Relaxed structures from a DFT study of these cases:
- bis(cyclopentadienyl)dimethylhafnium adsorbed on a full inhibitor layer of acetic acid (bound by AcOH + OH* → C2H3O2* + H2O; 6.7 per nm²) on amorphous HfO2 with 6.7 OH per nm²
- the reaction [C2H3O2]* + HfCp2Me2 → Me* + [C2H3O2]Hf(C5H5)2Me* (HfCp2Me2 = bis(cyclopentadienyl)dimethylhafnium) at a full inhibitor layer of acetic acid (bound by AcOH + OH* → C2H3O2* + H2O; 6.7 per nm²) on amorphous HfO2 with 6.7 OH per nm²
- bis(cyclopentadienyl)dimethylhafnium adsorbed on a full inhibitor layer of acetic acid (bound by AcOH + OH* → C2H3O2* + H2O; 6.7 per nm²), less one molecule per cell, on amorphous HfO2 with 6.7 OH per nm²
- the reaction O-H* + HfCp2Me2 → O-Hf(C5H5)2Me* + CH4 (HfCp2Me2 = bis(cyclopentadienyl)dimethylhafnium) at a full inhibitor layer of acetic acid (bound by AcOH + OH* → C2H3O2* + H2O; 6.7 per nm²), less one molecule per cell, on amorphous HfO2 with 6.7 OH per nm²
- the reaction [C2H3O2]* + HfCp2Me2 → Me* + [C2H3O2]Hf(C5H5)2Me* (HfCp2Me2 = bis(cyclopentadienyl)dimethylhafnium) at a full inhibitor layer of acetic acid (bound by AcOH + OH* → C2H3O2* + H2O; 6.7 per nm²), less one molecule per cell, on amorphous HfO2 with 6.7 OH per nm²
- the reaction O-H* + HfCp2Me2 → O-Hf(C5H5)Me2* + CpH (HfCp2Me2 = bis(cyclopentadienyl)dimethylhafnium) at a full inhibitor layer of acetic acid (bound by AcOH + OH* → C2H3O2* + H2O; 6.7 per nm²), less one molecule per cell, on amorphous HfO2 with 6.7 OH per nm²

They can include metastable forms and reference structures, such as a clean host or a free molecule. Learned potentials proposed many of the starting structures, and made any amorphous part.

A slab (C28H46Hf29O71), relaxed in r2SCAN+rVV10 with the first 49 atoms held:
174
Lattice="11.0452 0 0 -0.3012 10.8186 0 0 0 32.5" pbc="T T F"
H 3.936 6.808 6
O 4.147 7.473 6.655
H 0.503 1.544 7.021
H 2.618 3.776 7.005
O 1.034 0.885 7.479
O 1.971 3.436 7.627
H 6.892 8.544 7.691
O 1.544 9.102 7.869
O 9.528 8.735 8.066
Hf 3.057 7.979 8.209
H 4.377 10.627 8.22
O 2.018 6.307 8.3
O 4.565 9.685 8.312
O 6.901 8.257 8.61
Hf -0.088 9.996 8.559
O 10.165 4.413 8.75
Hf 2.333 1.742 8.914
O 4.261 1.958 8.916
Hf 1.026 4.792 8.981
H 6.879 6.044 8.958
O 9.872 0.572 9.287
O 6.962 5.309 9.578
O 7.571 2.533 9.751
Hf 8.725 8.243 9.782
O 1.72 0.124 9.932
Hf 5.617 9.168 10.042
O 1.548 3.061 10.13
Hf 8.717 4.309 10.109
O 3.958 7.954 10.117
Hf 5.618 2.347 10.356
O 9.403 6.454 10.389
O 10.53 9.066 10.431
O 5.564 0.263 10.567
Hf 8.797 1.012 10.78
O 7.66 9.826 10.836
O 0.983 5.385 10.872
O 5.046 4.194 10.951
O 6.887 7.56 10.973
O 9.74 2.813 11.216
Hf 6.206 5.764 11.69
O 1.466 8.172 11.661
Hf 0.733 10.249 11.7
Hf -0.152 6.857 11.828
Hf 0.517 3.438 11.92
O 7.726 4.499 11.956
O 4.279 2.079 12.061
O 6.846 1.814 12.203
Hf 3.387 7.977 12.179
O 5.192 9.052 12.168
O 9.966 0.153 12.208
O 0.991 1.482 12.328
O 4.176 6.109 12.34
O 10.297 5.023 12.572
O 2.812 10.176 12.561
Hf 5.177 0.301 12.675
Hf 4.025 3.998 12.7
O 9.402 8.083 12.787
Hf 7.401 8.679 12.771
O 2.134 3.854 13.307
O 6.775 6.817 13.451
O 6.673 10.449 13.51
Hf 7.379 3.125 13.657
O 0.414 9.864 13.696
O 5.63 4.099 13.752
Hf 10.676 1.025 13.917
O 0.442 6.826 13.901
O 10.903 3.084 14.164
O 3.034 8.14 14.223
O 8.746 1.685 14.251
Hf 10.258 5.097 14.539
O 4.285 0.473 14.558
Hf 2.221 10.068 14.649
O 8.261 4.653 14.776
Hf 10.153 8.592 14.899
O 7.937 8.715 14.86
O 1.477 1.114 15.046
Hf 7.891 0.078 15.237
Hf 1.722 3.103 15.204
O 6.508 1.814 15.313
O 9.603 10.541 15.285
O 3.542 5.586 15.377
Hf 7.432 6.645 15.375
O 9.445 6.727 15.409
Hf 1.921 6.829 15.36
O 0.9 4.957 15.674
O 1.048 8.638 15.813
O 3.624 2.95 15.99
O 5.644 7.774 15.975
O 5.738 9.996 16.14
Hf 4.881 1.341 16.311
O 6.256 5.187 16.586
C 5.468 8.834 16.617
O 2.992 10.528 16.696
H 8.347 3.081 16.821
Hf 3.964 4.822 17.088
O 9.657 8.68 17.104
O 0.897 2.773 17.207
O 8.138 0.452 17.347
C 6.579 4.142 17.254
O 2.485 6.635 17.444
O 7.867 7.35 17.382
H 0.671 0.089 17.505
O 5.597 3.397 17.58
C 7.979 3.779 17.576
H 8.604 4.672 17.591
C 2.751 0.265 17.747
C 8.836 8.063 17.814
O 0.345 6.564 18.039
C 4.971 8.736 18.018
O 6.103 0.933 18.129
H 4.165 8.01 18.086
C 1.279 3.426 18.209
O 2.375 4.07 18.244
H 1.095 9.509 18.234
C 1.132 10.598 18.228
C 7.332 0.713 18.285
O 3.386 1.203 18.259
C 1.511 6.689 18.359
H 4.685 9.695 18.429
H 7.996 3.309 18.555
H 5.81 8.33 18.593
O 4.657 5.72 18.82
H 1.2 0.208 19.201
H 10.702 4.289 19.202
C 8.972 8.138 19.309
C 0.385 3.498 19.405
H 10.888 2.562 19.531
H 8.956 0.955 19.65
O 6.7 5.207 19.562
H 9.439 7.207 19.635
H 9.607 8.974 19.6
C 7.89 0.738 19.679
C 5.623 5.769 19.701
C 1.954 6.911 19.772
H 2.633 7.763 19.839
H 7.993 8.195 19.787
H 5.118 2.515 20.126
H 2.519 6.038 20.104
H 7.462 10.562 20.113
H 5.297 0.064 20.16
H 7.356 1.451 20.306
H 0.94 3.762 20.301
H 1.086 7.068 20.411
H 2.55 2.002 20.556
H 4.968 7.589 20.648
H 2.466 10.336 20.817
C 5.311 6.591 20.925
C 4.572 2.774 21.023
C 4.677 10.412 21.077
C 3.197 2.515 21.249
C 3.331 10.138 21.431
H 4.499 6.116 21.481
H 6.187 6.663 21.566
C 5.073 3.462 22.15
C 5.496 10.002 22.154
H 6.568 10.103 22.22
H 6.089 3.798 22.284
C 2.85 3.05 22.51
C 3.325 9.56 22.721
Hf 4.434 1.148 22.924
H 1.882 2.995 22.985
C 4.013 3.627 23.071
C 4.66 9.485 23.168
H 2.453 9.259 23.28
H 7.228 1.658 23.395
C 6.354 1.494 24.035
H 4.086 4.081 24.047
H 4.985 9.131 24.135
H 2.047 0.739 24.476
H 6.59 0.642 24.681
C 3.095 0.955 24.712
H 6.263 2.381 24.672
H 3.101 1.879 25.299
H 3.442 0.145 25.363

A slab (C28H46Hf29O71), relaxed in r2SCAN+rVV10 with the first 49 atoms held:
174
Lattice="11.0452 0 0 -0.3012 10.8186 0 0 0 32.5" pbc="T T F"
H 3.936 6.808 6
O 4.147 7.473 6.655
H 0.503 1.544 7.021
H 2.618 3.776 7.005
O 1.034 0.885 7.479
O 1.971 3.436 7.627
H 6.892 8.544 7.691
O 1.544 9.102 7.869
O 9.528 8.735 8.066
Hf 3.057 7.979 8.209
H 4.377 10.627 8.22
O 2.018 6.307 8.3
O 4.565 9.685 8.312
O 6.901 8.257 8.61
Hf -0.088 9.996 8.559
O 10.165 4.413 8.75
Hf 2.333 1.742 8.914
O 4.261 1.958 8.916
Hf 1.026 4.792 8.981
H 6.879 6.044 8.958
O 9.872 0.572 9.287
O 6.962 5.309 9.578
O 7.571 2.533 9.751
Hf 8.725 8.243 9.782
O 1.72 0.124 9.932
Hf 5.617 9.168 10.042
O 1.548 3.061 10.13
Hf 8.717 4.309 10.109
O 3.958 7.954 10.117
Hf 5.618 2.347 10.356
O 9.403 6.454 10.389
O 10.53 9.066 10.431
O 5.564 0.263 10.567
Hf 8.797 1.012 10.78
O 7.66 9.826 10.836
O 0.983 5.385 10.872
O 5.046 4.194 10.951
O 6.887 7.56 10.973
O 9.74 2.813 11.216
Hf 6.206 5.764 11.69
O 1.466 8.172 11.661
Hf 0.733 10.249 11.7
Hf -0.152 6.857 11.828
Hf 0.517 3.438 11.92
O 7.726 4.499 11.956
O 4.279 2.079 12.061
O 6.846 1.814 12.203
Hf 3.387 7.977 12.179
O 5.192 9.052 12.168
O 9.966 0.15 12.205
O 0.991 1.48 12.324
O 4.176 6.109 12.338
O 10.293 5.024 12.57
O 2.812 10.174 12.562
Hf 5.179 0.302 12.676
Hf 4.024 3.999 12.699
O 9.399 8.084 12.789
Hf 7.401 8.682 12.77
O 2.13 3.855 13.303
O 6.776 6.819 13.454
O 6.673 10.448 13.515
Hf 7.378 3.125 13.662
O 5.631 4.103 13.748
O 0.415 9.861 13.694
Hf 10.675 1.022 13.912
O 0.443 6.825 13.9
O 8.748 1.685 14.246
O 10.9 3.083 14.152
O 3.033 8.133 14.224
Hf 10.254 5.096 14.536
O 4.29 0.462 14.557
Hf 2.224 10.065 14.651
O 8.264 4.646 14.793
Hf 10.156 8.596 14.897
O 7.934 8.716 14.866
O 1.48 1.108 15.035
Hf 7.892 0.088 15.243
Hf 1.71 3.095 15.193
O 6.509 1.82 15.305
O 9.601 10.542 15.279
O 3.524 5.572 15.373
Hf 7.436 6.667 15.375
O 9.448 6.73 15.407
Hf 1.916 6.829 15.363
O 0.889 4.957 15.68
O 1.049 8.639 15.813
O 3.607 2.937 15.98
O 5.662 7.782 16.016
O 5.745 10.002 16.159
Hf 4.881 1.334 16.311
O 6.235 5.211 16.538
C 5.486 8.845 16.654
O 3.005 10.515 16.699
H 8.351 3.073 17.079
Hf 3.907 4.782 17.083
O 9.653 8.694 17.089
O 0.825 2.747 17.164
C 6.557 4.174 17.203
O 8.145 0.481 17.349
O 7.909 7.314 17.425
O 5.598 3.407 17.525
O 2.515 6.622 17.452
H 0.686 0.094 17.65
H 8.574 4.773 17.571
C 7.937 3.896 17.668
C 2.775 0.26 17.753
C 8.863 8.068 17.825
O 6.101 0.956 18.104
C 1.164 3.451 18.148
O 0.38 6.649 18.056
H 4.037 8.19 18.051
C 4.972 8.75 18.052
O 3.39 1.235 18.218
O 2.278 4.069 18.198
H 1.159 9.473 18.242
C 7.324 0.724 18.284
C 1.196 10.56 18.298
C 1.551 6.686 18.378
H 4.857 9.721 18.521
H 5.687 8.133 18.603
H 7.886 3.575 18.71
O 4.723 5.664 18.786
H 10.639 4.5 19.013
H 1.344 0.112 19.309
C 0.203 3.629 19.275
C 9.012 8.208 19.316
H 10.602 2.758 19.366
H 9.78 8.938 19.563
H 8.929 0.632 19.698
C 7.847 0.739 19.689
H 9.299 7.239 19.726
C 2.01 6.8 19.799
H 8.059 8.492 19.766
H 2.809 7.535 19.893
C 5.068 5.174 19.952
H 2.422 5.838 20.113
H 7.533 1.654 20.192
H 0.711 3.837 20.212
H 6.794 6.404 20.214
H 4.68 1.179 20.26
H 7.084 10.743 20.252
H 2.522 2.166 20.42
O 4.755 4.061 20.35
H 1.175 7.067 20.442
C 5.9 6.126 20.777
H 4.11 9.363 20.753
H 5.34 7.048 20.951
C 4.932 0.667 21.176
H 0.455 0.685 21.363
C 2.153 2.134 21.435
H 1.47 9.317 21.399
C 4.518 10.1 21.428
H 6.177 5.679 21.728
C 1.072 1.366 21.93
C 5.466 1.273 22.341
H 5.672 2.327 22.45
H 3.528 3.548 22.446
C 2.694 2.868 22.522
C 1.741 9.408 22.457
H 2.307 8.507 22.717
C 4.975 9.85 22.743
Hf 3.191 0.465 22.933
H 0.802 9.39 23.023
H 4.971 8.894 23.246
C 5.685 0.261 23.304
C 0.959 1.608 23.316
C 1.956 2.54 23.681
H 0.258 1.134 23.986
H 6.064 0.403 24.303
H 2.137 2.91 24.678
C 3.28 0.199 25.156
H 3.488 10.08 25.405
H 2.272 0.154 25.581
H 3.811 0.995 25.689

A slab (C28H46Hf29O71), relaxed in r2SCAN+rVV10 with the first 49 atoms held:
174
Lattice="11.0452 0 0 -0.3012 10.8186 0 0 0 32.5" pbc="T T F"
H 3.936 6.808 6
O 4.147 7.473 6.655
H 0.503 1.544 7.021
H 2.618 3.776 7.005
O 1.034 0.885 7.479
O 1.971 3.436 7.627
H 6.892 8.544 7.691
O 1.544 9.102 7.869
O 9.528 8.735 8.066
Hf 3.057 7.979 8.209
H 4.377 10.627 8.22
O 2.018 6.307 8.3
O 4.565 9.685 8.312
O 6.901 8.257 8.61
Hf -0.088 9.996 8.559
O 10.165 4.413 8.75
Hf 2.333 1.742 8.914
O 4.261 1.958 8.916
Hf 1.026 4.792 8.981
H 6.879 6.044 8.958
O 9.872 0.572 9.287
O 6.962 5.309 9.578
O 7.571 2.533 9.751
Hf 8.725 8.243 9.782
O 1.72 0.124 9.932
Hf 5.617 9.168 10.042
O 1.548 3.061 10.13
Hf 8.717 4.309 10.109
O 3.958 7.954 10.117
Hf 5.618 2.347 10.356
O 9.403 6.454 10.389
O 10.53 9.066 10.431
O 5.564 0.263 10.567
Hf 8.797 1.012 10.78
O 7.66 9.826 10.836
O 0.983 5.385 10.872
O 5.046 4.194 10.951
O 6.887 7.56 10.973
O 9.74 2.813 11.216
Hf 6.206 5.764 11.69
O 1.466 8.172 11.661
Hf 0.733 10.249 11.7
Hf -0.152 6.857 11.828
Hf 0.517 3.438 11.92
O 7.726 4.499 11.956
O 4.279 2.079 12.061
O 6.846 1.814 12.203
Hf 3.387 7.977 12.179
O 5.192 9.052 12.168
O 9.968 0.153 12.206
O 0.992 1.481 12.327
O 4.176 6.109 12.339
O 10.296 5.024 12.573
O 2.813 10.178 12.562
Hf 5.174 0.301 12.676
Hf 4.028 3.999 12.698
O 9.4 8.083 12.787
Hf 7.399 8.677 12.773
O 2.134 3.861 13.298
O 6.773 6.816 13.453
O 6.672 10.447 13.512
Hf 7.377 3.123 13.66
O 0.415 9.86 13.696
O 5.63 4.099 13.754
Hf 10.676 1.022 13.917
O 0.441 6.828 13.901
O 10.902 3.081 14.156
O 3.034 8.141 14.221
O 8.746 1.682 14.254
Hf 10.257 5.096 14.538
O 4.286 0.472 14.561
Hf 2.222 10.068 14.652
O 8.261 4.649 14.778
Hf 10.152 8.59 14.899
O 7.934 8.713 14.862
O 1.479 1.11 15.04
Hf 7.889 0.077 15.239
Hf 1.725 3.102 15.187
O 6.507 1.815 15.311
O 9.602 10.539 15.285
O 3.549 5.6 15.375
Hf 7.429 6.644 15.38
O 9.441 6.726 15.405
Hf 1.921 6.829 15.357
O 0.906 4.954 15.663
O 1.051 8.635 15.816
O 3.622 2.958 15.978
O 5.641 7.774 15.995
O 5.735 9.995 16.151
Hf 4.88 1.349 16.312
O 6.25 5.188 16.592
C 5.471 8.837 16.636
O 2.996 10.532 16.706
H 8.331 3.079 16.81
Hf 3.956 4.827 17.085
O 9.666 8.671 17.105
O 0.896 2.762 17.178
O 8.133 0.442 17.348
C 6.57 4.14 17.26
O 2.464 6.609 17.448
O 7.875 7.343 17.384
H 0.669 0.099 17.534
O 5.584 3.396 17.578
C 7.968 3.767 17.577
H 8.599 4.655 17.609
C 2.749 0.269 17.752
C 8.848 8.05 17.817
C 4.976 8.735 18.042
O 6.097 0.935 18.121
O 0.328 6.514 18.065
H 4.115 8.071 18.084
C 1.311 3.341 18.208
O 2.382 4.031 18.242
H 1.102 9.499 18.214
C 1.139 10.588 18.24
C 7.319 0.684 18.284
O 3.369 1.223 18.256
C 1.494 6.649 18.371
H 7.982 3.279 18.547
H 4.764 9.699 18.49
H 5.78 8.238 18.593
O 4.636 5.708 18.835
H 1.221 0.173 19.227
H 10.643 2.687 19.297
C 8.979 8.12 19.312
C 0.532 3.214 19.474
O 6.689 5.195 19.55
H 9.727 8.854 19.607
H 8.937 0.594 19.689
C 7.851 0.665 19.687
C 5.605 5.738 19.713
H 9.276 7.13 19.664
C 1.95 6.866 19.782
H 2.687 7.667 19.837
H 8.013 8.345 19.766
H 0.336 4.208 19.88
H 2.454 5.961 20.13
H 4.966 0.575 20.203
H 7.519 1.559 20.218
H 1.133 2.666 20.202
H 3.629 2.999 20.223
H 7.129 10.624 20.212
H 1.093 7.087 20.416
H 4.963 7.524 20.73
H 2.432 10.007 20.703
C 5.292 6.51 20.971
C 4.746 0.039 21.116
C 3.8 3.218 21.268
C 3.268 10.121 21.376
H 5.985 2.873 21.479
H 4.469 6.021 21.499
H 1.005 0.997 21.618
H 6.165 6.543 21.619
C 5.045 3.142 21.936
H 1.784 3.804 22.026
C 2.833 3.646 22.214
C 5.256 10.791 22.28
H 6.523 0.438 22.414
C 1.363 1.029 22.653
C 3.35 9.601 22.688
Hf 3.578 1.331 22.881
H 1.088 0.068 23.102
H 0.79 1.809 23.166
H 2.589 9.023 23.19
C 4.581 10.006 23.243
C 4.844 3.486 23.289
C 3.475 3.8 23.46
H 5.597 3.5 24.063
H 4.932 9.785 24.239
H 3.003 4.086 24.387
C 3.608 1.161 25.112
H 3.261 0.176 25.442
H 4.599 1.315 25.554
H 2.946 1.911 25.56

A slab (C16H30Hf28O71), relaxed in r2SCAN+rVV10 with the first 49 atoms held:
145
Lattice="11.0452 0 0 -0.3012 10.8186 0 0 0 30" pbc="T T F"
H 3.936 6.808 6
O 4.147 7.473 6.655
H 0.503 1.544 7.021
H 2.618 3.776 7.005
O 1.034 0.885 7.479
O 1.971 3.436 7.627
H 6.892 8.544 7.691
O 1.544 9.102 7.87
O 9.528 8.735 8.066
Hf 3.057 7.979 8.209
H 4.377 10.627 8.22
O 2.018 6.307 8.3
O 4.565 9.685 8.312
O 6.901 8.257 8.61
Hf -0.088 9.996 8.559
O 10.165 4.413 8.75
Hf 2.333 1.742 8.914
O 4.261 1.958 8.916
Hf 1.026 4.792 8.981
H 6.879 6.044 8.958
O 9.872 0.572 9.287
O 6.962 5.309 9.578
O 7.571 2.533 9.751
Hf 8.725 8.243 9.782
O 1.72 0.124 9.932
Hf 5.617 9.168 10.042
O 1.548 3.061 10.13
Hf 8.717 4.309 10.109
O 3.958 7.954 10.117
Hf 5.618 2.347 10.356
O 9.403 6.454 10.389
O 10.53 9.066 10.431
O 5.564 0.263 10.567
Hf 8.797 1.012 10.78
O 7.66 9.826 10.836
O 0.983 5.385 10.872
O 5.046 4.194 10.951
O 6.887 7.56 10.973
O 9.74 2.813 11.216
Hf 6.206 5.764 11.69
O 1.466 8.172 11.661
Hf 0.733 10.249 11.7
Hf -0.152 6.857 11.828
Hf 0.517 3.438 11.92
O 7.726 4.499 11.956
O 4.279 2.079 12.061
O 6.846 1.814 12.203
Hf 3.387 7.977 12.179
O 5.192 9.052 12.168
O 9.964 0.155 12.21
O 0.989 1.482 12.332
O 4.175 6.109 12.338
O 10.297 5.022 12.571
O 2.809 10.175 12.559
Hf 5.18 0.301 12.674
Hf 4.026 3.998 12.7
O 9.4 8.083 12.787
Hf 7.401 8.679 12.772
O 2.133 3.858 13.304
O 6.772 6.819 13.452
O 6.676 10.449 13.513
Hf 7.378 3.123 13.659
O 0.411 9.865 13.698
O 5.632 4.101 13.751
Hf 10.674 1.023 13.921
O 0.443 6.826 13.898
O 10.902 3.083 14.166
O 3.035 8.142 14.221
O 8.746 1.685 14.262
Hf 10.259 5.097 14.536
O 4.28 0.473 14.551
Hf 2.221 10.068 14.648
O 8.263 4.654 14.768
Hf 10.152 8.593 14.901
O 7.933 8.712 14.863
O 1.476 1.113 15.053
Hf 7.884 0.078 15.247
Hf 1.72 3.107 15.201
O 6.504 1.808 15.308
O 9.597 10.54 15.292
O 3.55 5.598 15.359
Hf 7.435 6.646 15.374
O 9.446 6.727 15.406
Hf 1.922 6.828 15.354
O 0.902 4.957 15.671
O 1.048 8.632 15.812
O 3.631 2.969 15.965
O 5.637 7.754 16.006
O 5.73 9.976 16.133
Hf 4.864 1.345 16.301
O 6.269 5.179 16.573
C 5.473 8.826 16.635
O 3.008 10.507 16.695
H 8.35 3.059 16.778
Hf 3.991 4.832 17.063
O 9.674 8.668 17.104
O 0.947 2.772 17.223
C 6.594 4.128 17.236
O 8.104 0.421 17.378
O 2.485 6.618 17.442
O 7.878 7.346 17.381
C 7.993 3.753 17.543
O 5.608 3.392 17.567
H 8.628 4.638 17.567
H 0.673 0.1 17.651
C 2.762 0.242 17.747
C 8.857 8.045 17.813
C 4.993 8.737 18.049
O 6.047 0.912 18.097
O 0.346 6.522 18.057
H 4.145 8.057 18.106
O 3.354 1.224 18.221
H 1.132 9.442 18.157
C 7.262 0.66 18.293
C 1.408 3.315 18.253
O 2.455 4.04 18.257
C 1.182 10.523 18.274
C 1.513 6.66 18.361
H 8.013 3.268 18.515
H 4.768 9.704 18.485
H 5.813 8.26 18.596
O 4.685 5.721 18.816
H 1.336 0.025 19.303
C 8.991 8.112 19.309
H 10.946 2.408 19.465
O 6.746 5.206 19.515
C 0.704 3.135 19.558
H 9.827 8.745 19.598
C 7.733 0.646 19.719
C 5.66 5.74 19.682
H 9.138 7.097 19.683
H 8.062 8.484 19.745
H 8.801 0.454 19.78
C 1.966 6.899 19.77
H 2.605 7.783 19.818
H 0.289 4.101 19.856
H 2.576 6.054 20.09
H 7.481 1.601 20.184
H 1.422 2.828 20.319
H 6.883 10.695 20.267
H 1.103 7.022 20.42
H 4.936 7.473 20.73
C 5.348 6.489 20.957
H 4.585 5.944 21.518
H 6.243 6.583 21.568

A slab (C28H46Hf29O71), relaxed in r2SCAN+rVV10 with the first 49 atoms held:
174
Lattice="11.0452 0 0 -0.3012 10.8186 0 0 0 32.5" pbc="T T F"
H 3.936 6.808 6
O 4.147 7.473 6.655
H 0.503 1.544 7.021
H 2.618 3.776 7.005
O 1.034 0.885 7.479
O 1.971 3.436 7.627
H 6.892 8.544 7.691
O 1.544 9.102 7.869
O 9.528 8.735 8.066
Hf 3.057 7.979 8.209
H 4.377 10.627 8.22
O 2.018 6.307 8.3
O 4.565 9.685 8.312
O 6.901 8.257 8.61
Hf -0.088 9.996 8.559
O 10.165 4.413 8.75
Hf 2.333 1.742 8.914
O 4.261 1.958 8.916
Hf 1.026 4.792 8.981
H 6.879 6.044 8.958
O 9.872 0.572 9.287
O 6.962 5.309 9.578
O 7.571 2.533 9.751
Hf 8.725 8.243 9.782
O 1.72 0.124 9.932
Hf 5.617 9.168 10.042
O 1.548 3.061 10.13
Hf 8.717 4.309 10.109
O 3.958 7.954 10.117
Hf 5.618 2.347 10.356
O 9.403 6.454 10.389
O 10.53 9.066 10.431
O 5.564 0.263 10.567
Hf 8.797 1.012 10.78
O 7.66 9.826 10.836
O 0.983 5.385 10.872
O 5.046 4.194 10.951
O 6.887 7.56 10.973
O 9.74 2.813 11.216
Hf 6.206 5.764 11.69
O 1.466 8.172 11.661
Hf 0.733 10.249 11.7
Hf -0.152 6.857 11.828
Hf 0.517 3.438 11.92
O 7.726 4.499 11.956
O 4.279 2.079 12.061
O 6.846 1.814 12.203
Hf 3.387 7.977 12.179
O 5.192 9.052 12.168
O 9.969 0.176 12.221
O 1.006 1.477 12.302
O 4.181 6.107 12.337
O 10.279 5.028 12.532
O 2.822 10.162 12.596
Hf 5.178 0.297 12.689
Hf 4.016 4.005 12.68
O 9.399 8.092 12.769
Hf 7.405 8.702 12.754
O 2.131 3.869 13.284
O 6.775 6.84 13.429
O 6.675 10.467 13.511
Hf 7.362 3.125 13.651
O 5.606 4.109 13.75
O 0.412 9.87 13.677
Hf 10.744 1.072 13.931
O 0.406 6.846 13.922
O 10.949 3.116 14.137
O 8.78 1.73 14.249
O 2.989 8.006 14.23
Hf 10.175 5.103 14.493
Hf 2.191 10.077 14.647
O 4.316 0.302 14.677
O 8.195 4.678 14.763
O 7.962 8.763 14.83
Hf 10.15 8.605 14.865
O 1.576 1.153 14.999
Hf 7.945 0.114 15.215
O 6.5 1.821 15.235
Hf 1.796 3.275 15.249
Hf 7.411 6.687 15.345
O 9.644 10.573 15.273
Hf 1.858 6.762 15.444
O 9.412 6.753 15.393
O 3.152 5.094 15.596
O 0.7 4.977 15.691
O 5.634 7.857 15.845
O 1.088 8.716 15.79
O 3.59 2.712 16.204
O 5.862 10.032 16.225
Hf 4.969 1.286 16.32
O 6.241 5.344 16.579
C 5.579 8.84 16.615
H 8.48 3.232 16.961
O 0.669 2.742 17.128
O 9.641 8.754 17.064
C 6.665 4.303 17.164
O 8.169 0.663 17.319
O 3.142 10.72 17.282
H 8.692 4.951 17.417
O 7.861 7.42 17.356
O 5.791 3.443 17.487
C 8.08 4.061 17.547
Hf 3.864 4.497 17.458
O 0.476 6.825 17.538
O 2.67 6.829 17.533
H 0.802 9.51 17.601
H 0.902 0.405 17.703
C 8.822 8.137 17.777
H 4.188 8.182 18.044
C 5.185 8.624 18.03
C 0.853 3.562 18.064
O 1.826 4.369 18.08
O 6.12 0.963 18.168
C 1.531 6.827 18.173
C 1.019 10.37 18.247
C 7.372 0.863 18.277
C 2.485 10.53 18.344
H 5.861 7.868 18.436
H 8.076 3.785 18.6
H 5.206 9.545 18.601
H 2.821 2.133 18.775
O 4.63 5.556 19.05
C 3.614 2.832 19.054
H 10.373 4.57 19.114
H 10.245 2.802 19.196
C 10.937 3.639 19.208
H 0.539 10.246 19.211
H 4.503 2.254 19.312
C 8.967 8.259 19.272
H 9.943 7.852 19.541
O 3.077 10.441 19.486
H 9.044 0.936 19.623
H 8.966 9.315 19.55
C 7.959 1.006 19.654
C 1.548 6.856 19.669
O 6.74 5.515 19.77
H 8.182 7.711 19.791
H 3.271 3.341 19.965
C 5.541 5.415 19.979
H 2.398 6.292 20.047
H 1.645 7.897 19.991
H 7.644 1.959 20.084
H 0.615 6.456 20.059
H 0.439 3.681 20.151
H 3.999 7.772 20.153
H 7.561 0.223 20.302
H 1.115 1.35 20.332
H 6.071 9.299 20.794
C 4.165 8.225 21.116
H 0.148 9.706 21.233
C 1.333 0.944 21.306
H 3.946 5.136 21.438
C 5.033 5.132 21.376
H 4.602 2.224 21.456
C 5.265 9.032 21.458
Hf 3.189 10.497 21.538
H 5.942 1.086 21.572
H 5.408 4.153 21.68
C 0.704 10.461 21.77
C 4.948 1.321 21.957
H 5.446 5.87 22.065
C 3.316 8.138 22.243
C 2.054 1.598 22.322
H 2.472 2.589 22.259
H 2.395 7.578 22.303
C 5.119 9.43 22.808
H 5.055 1.549 23.023
C 1.207 10.331 23.083
C 3.92 8.876 23.297
C 2.177 0.709 23.418
H 5.796 10.064 23.359
H 1.113 9.457 23.708
H 2.692 0.914 24.344
H 3.529 8.996 24.296
